Relaxed surfaces of Co2Ni6Cu2H5 (P-3m1)

Miller indices refer to the conventional cell with roughly a = 2.5 Å, c = 21.1 Å. A slab's termination, or an adsorbate's site, needn't be the most stable one. Unless it was free, the lattice is the bulk crystal's, which may come from another functional.

A (0001) slab (8 Co, 8 Cu, 20 H and 24 Ni atoms, net moment 0.4 μB), relaxed in r2SCAN with the first 46 atoms held:
60
Lattice="2.5414 0 0 0 4.4018 0 0 0 56.3341" pbc="T T F"
H 0 1.467 11.406
H 1.271 3.668 11.406
Ni 0 0 12.51
Ni 1.271 2.201 12.51
H 1.271 0.734 13.535
H 0 2.935 13.535
Ni 0 1.467 14.69
Ni 1.271 3.668 14.69
Co 0 0 16.672
Co 1.271 2.201 16.672
Cu 1.271 0.734 18.751
Cu 0 2.935 18.751
Cu 0 1.467 20.822
Cu 1.271 3.668 20.822
Co 0 0 22.901
Co 1.271 2.201 22.901
Ni 1.271 0.734 24.883
Ni 0 2.935 24.883
H 0 1.467 26.038
H 1.271 3.668 26.038
Ni 0 0 27.063
Ni 1.271 2.201 27.063
H 1.271 0.734 28.167
H 0 2.935 28.167
Ni 0 1.467 29.246
Ni 1.271 3.668 29.246
H 0 0 30.335
H 1.271 2.201 30.335
Ni 1.271 0.734 31.424
Ni 0 2.935 31.424
H 0 1.467 32.503
H 1.271 3.668 32.503
Ni 0 0 33.607
Ni 1.271 2.201 33.607
H 1.271 0.734 34.632
H 0 2.935 34.632
Ni 0 1.467 35.787
Ni 1.271 3.668 35.787
Co 0 0 37.769
Co 1.271 2.201 37.769
Cu 1.271 0.734 39.848
Cu 0 2.935 39.848
Cu 0 1.467 41.919
Cu 1.271 3.668 41.919
Co 0 0 43.998
Co 1.271 2.201 43.998
H 1.271 0.746 7.305
Ni 0 1.466 8.15
Ni 1.271 3.695 8.2
H 1.271 2.234 9.089
H 0 4.389 9.186
Ni 0 2.935 10.329
Ni 1.271 0.735 10.36
Ni 1.271 0.735 45.983
Ni 0 2.932 45.954
H 1.271 3.681 47.217
H 0 1.434 47.348
Ni 0 4.368 48.129
Ni 1.271 2.204 48.201
H 0 2.928 49.049

A (0001) slab (4 Co, 4 Cu, 10 H and 12 Ni atoms, net moment 0.2 μB), relaxed in r2SCAN with the first 23 atoms held:
30
Lattice="2.5414 0 0 -1.2707 2.2009 0 0 0 55.1797" pbc="T T F"
H 0 0 11.367
Ni 1.271 0.734 12.457
H 0 1.467 13.535
Ni 0 0 14.64
H 1.271 0.734 15.665
Ni 0 1.467 16.819
Co 0 0 18.801
Cu 1.271 0.734 20.881
Cu 0 1.467 22.951
Co 0 0 25.031
Ni 1.271 0.734 27.013
H 0 1.467 28.167
Ni 0 0 29.192
H 1.271 0.734 30.296
Ni 0 1.467 31.375
H 0 0 32.464
Ni 1.271 0.734 33.554
H 0 1.467 34.632
Ni 0 0 35.737
H 1.271 0.734 36.762
Ni 0 1.467 37.916
Co 0 0 39.898
Cu 1.271 0.734 41.978
H 0 1.467 7.253
Ni 0 0 8.074
H 1.271 0.734 9.169
Ni 0 1.467 10.287
Cu 0 1.467 44.045
Co 0 0 46.13
Ni 1.271 0.734 48.073
